Relaxed surfaces of YNiAl (Pnma)

Miller indices refer to the conventional cell with roughly a = 6.7 Å, b = 4.2 Å, c = 7.6 Å. A slab's termination, or an adsorbate's site, needn't be the most stable one. Unless it was free, the lattice is the bulk crystal's, which may come from another functional.

A (101) slab with N added as an adsorbate (Al16NNi16Y16), relaxed in RPBE with the first 28 atoms held:
49
Lattice="8.5906 0 0 0 10.2867 0 0 0 24.0344" pbc="T T F"
Y 3.221 9.773 6.468
Y 7.517 9.773 6.468
Y 1.074 4.916 6.722
Y 5.369 4.916 6.722
Ni 1.074 7.705 6.72
Ni 5.369 7.705 6.72
Al 3.221 2.584 7.214
Al 7.517 2.584 7.214
Ni 1.074 1.166 7.619
Ni 5.369 1.166 7.619
Al 3.221 7.005 7.724
Al 7.517 7.005 7.724
Ni 3.221 4.603 8.636
Ni 7.517 4.603 8.636
Al 1.074 9.094 8.669
Al 5.369 9.094 8.669
Al 1.074 3.171 9.23
Al 5.369 3.171 9.23
Y 3.221 0.891 9.681
Y 7.517 0.891 9.681
Ni 3.221 8.341 9.915
Ni 7.517 8.341 9.915
Y 1.074 6.315 9.999
Y 5.369 6.315 9.999
Y 3.221 3.972 11.536
Y 7.517 3.972 11.536
Ni 1.074 1.946 11.619
Ni 5.369 1.946 11.619
Y 5.369 9.387 11.827
Y 1.074 9.341 11.877
Al 3.236 7.098 12.326
Al 7.502 7.098 12.326
Al 3.217 1.178 12.825
Al 7.521 1.178 12.825
Ni 5.369 5.68 12.85
Ni 1.074 5.747 12.866
Al 1.074 3.311 13.74
Al 5.369 3.349 13.812
Ni 3.229 9.141 13.891
Ni 7.509 9.141 13.891
Al 5.369 7.68 14.284
Al 1.074 7.815 14.399
Ni 3.214 2.59 14.751
Ni 7.524 2.59 14.751
Y 5.369 0.545 15.004
Y 1.074 0.628 15.034
Y 3.089 5.425 14.974
Y 7.649 5.425 14.974
N 1.074 6.177 15.266

A (101) slab with N added as an adsorbate (Al16NNi16Y16), relaxed in RPBE with the first 28 atoms held:
49
Lattice="8.5906 0 0 0 10.2867 0 0 0 24.0344" pbc="T T F"
Y 3.221 9.773 6.468
Y 7.517 9.773 6.468
Y 1.074 4.916 6.722
Y 5.369 4.916 6.722
Ni 1.074 7.705 6.72
Ni 5.369 7.705 6.72
Al 3.221 2.584 7.214
Al 7.517 2.584 7.214
Ni 1.074 1.166 7.619
Ni 5.369 1.166 7.619
Al 3.221 7.005 7.724
Al 7.517 7.005 7.724
Ni 3.221 4.603 8.636
Ni 7.517 4.603 8.636
Al 1.074 9.094 8.669
Al 5.369 9.094 8.669
Al 1.074 3.171 9.23
Al 5.369 3.171 9.23
Y 3.221 0.891 9.681
Y 7.517 0.891 9.681
Ni 3.221 8.341 9.915
Ni 7.517 8.341 9.915
Y 1.074 6.315 9.999
Y 5.369 6.315 9.999
Y 3.221 3.972 11.536
Y 7.517 3.972 11.536
Ni 1.074 1.946 11.619
Ni 5.369 1.946 11.619
Y 1.047 9.381 11.827
Y 5.396 9.381 11.827
Al 7.517 7.124 12.261
Al 3.221 7.173 12.296
Al 3.221 1.184 12.858
Al 7.517 1.194 12.859
Ni 1.054 5.745 12.865
Ni 5.389 5.745 12.865
Al 1.092 3.374 13.806
Al 5.351 3.374 13.806
Ni 7.517 9.08 13.898
Ni 3.221 9.084 13.979
Al 1.05 7.739 14.311
Al 5.393 7.739 14.311
Ni 3.221 2.661 14.726
N 3.221 0.613 14.829
Ni 7.517 2.697 14.761
Y 3.221 5.45 14.8
Y 7.517 5.453 14.809
Y 1.022 0.564 15.102
Y 5.421 0.564 15.102
